Relaxed structures: CdTe/Zn0.4375Mg0.5625Te on CdTe(001)

Each layer is strained to the substrate's lattice, and an alloy is one quasirandom cell.

Bulk Zn0.4375Mg0.5625Te, strained in its (001) plane (9 Mg, 16 Te and 7 Zn atoms), relaxed in r2SCAN+rVV10:
32
Lattice="9.232 0 0 0 9.232 0 0 0 11.9534" pbc="T T T"
Zn 0.039 0.033 0.695
Mg 4.609 0.046 0.713
Zn 0.033 4.582 0.702
Mg 4.567 4.605 0.708
Te 7.023 0.005 2.132
Te 7.011 4.611 2.139
Te 2.229 0.081 2.21
Te 2.204 4.52 2.248
Zn 2.239 2.278 3.71
Mg 6.976 2.302 3.719
Mg 2.25 6.934 3.724
Mg 6.98 6.928 3.7
Te 4.52 2.292 5.125
Te 4.62 6.908 5.211
Te 0.087 2.235 5.272
Te 9.226 7.022 5.353
Mg 4.605 0.01 6.748
Zn 0.037 0.042 6.797
Mg 0.009 4.61 6.775
Mg 4.561 4.569 6.752
Te 7.016 0.084 8.23
Te 2.235 0 8.304
Te 6.911 4.523 8.28
Te 2.285 4.623 8.371
Zn 2.273 2.291 9.731
Zn 6.966 2.288 9.729
Zn 2.27 6.948 9.749
Mg 6.977 6.926 9.734
Te 4.618 2.31 11.067
Te 4.538 6.949 11.147
Te 0.005 2.307 11.193
Te 0.097 6.923 11.285

A superlattice of the two layers (24 Cd, 14 Mg, 48 Te and 10 Zn atoms), relaxed in r2SCAN:
96
Lattice="9.232 0 0 0 9.232 0 0 0 37.514" pbc="T T T"
Cd 4.604 0.017 0.808
Cd 4.604 4.602 0.807
Cd 0.012 0.02 0.862
Cd 0.014 4.6 0.865
Te 2.325 0.003 2.482
Te 6.908 0.014 2.455
Te 2.326 4.614 2.482
Te 6.908 4.603 2.453
Cd 2.316 2.309 4.111
Cd 6.917 2.309 4.104
Cd 2.316 6.925 4.104
Cd 6.918 6.924 4.079
Te 4.619 2.311 5.744
Te 9.23 2.31 5.729
Te 4.624 6.924 5.732
Te 9.226 6.924 5.718
Cd -0.001 4.62 7.359
Cd 4.619 4.621 7.368
Cd 4.619 9.231 7.365
Cd 9.231 9.231 7.358
Te 2.308 0.001 8.993
Te 6.926 0.001 8.996
Te 2.308 4.618 8.995
Te 6.927 4.618 8.998
Cd 2.312 2.309 10.63
Cd 6.923 2.309 10.63
Cd 2.312 6.927 10.628
Cd 6.923 6.926 10.629
Te 0.001 2.308 12.258
Te 4.619 2.308 12.272
Te 0.001 6.927 12.254
Te 4.618 6.927 12.268
Cd 0 4.62 13.884
Cd 4.62 4.62 13.906
Cd -0.001 9.231 13.889
Cd 4.62 9.231 13.91
Te 2.297 4.623 15.524
Te 6.939 4.629 15.534
Te 2.298 9.227 15.529
Te 6.938 9.222 15.542
Cd 2.276 2.312 17.149
Cd 6.96 2.313 17.155
Cd 2.276 6.923 17.172
Cd 6.963 6.922 17.198
Te 4.616 2.322 18.735
Te 0.005 2.311 18.845
Te 4.605 6.918 18.777
Te 0.02 6.92 18.887
Zn 0.023 0.024 20.281
Mg 4.606 0.025 20.273
Zn 0.022 4.59 20.292
Mg 4.593 4.603 20.306
Te 7.008 -0.001 21.716
Te 2.229 0.069 21.772
Te 2.209 4.537 21.817
Te 7.017 4.613 21.751
Zn 2.234 2.279 23.274
Mg 6.966 2.29 23.294
Mg 2.252 6.939 23.299
Mg 6.976 6.937 23.292
Te 4.514 2.3 24.697
Te 0.081 2.228 24.836
Te 4.615 6.92 24.793
Te 9.231 7.01 24.926
Mg 4.589 0.025 26.32
Mg 0.025 4.594 26.342
Mg 4.571 4.577 26.321
Zn 0.031 0.034 26.362
Te 7.003 0.082 27.789
Te 6.92 4.527 27.842
Te 2.228 -0.001 27.871
Te 2.295 4.619 27.935
Zn 2.271 2.288 29.299
Zn 6.963 2.286 29.288
Zn 2.27 6.945 29.314
Mg 6.967 6.93 29.294
Te 4.618 2.289 30.626
Te 4.538 6.943 30.709
Te 0.001 2.304 30.754
Te 0.089 6.925 30.842
Zn 0.031 0.033 32.214
Mg 4.594 0.033 32.23
Zn 0.033 4.582 32.209
Mg 4.58 4.588 32.194
Te 7.01 0.004 33.646
Te 6.999 4.609 33.625
Te 2.225 0.086 33.734
Te 2.228 4.518 33.728
Zn 2.266 2.299 35.218
Mg 6.954 2.313 35.204
Mg 2.268 6.918 35.2
Mg 6.96 6.916 35.185
Te 4.535 2.308 36.643
Te 0.071 2.312 36.723
Te 4.618 6.924 36.692
Te 9.227 6.924 36.78
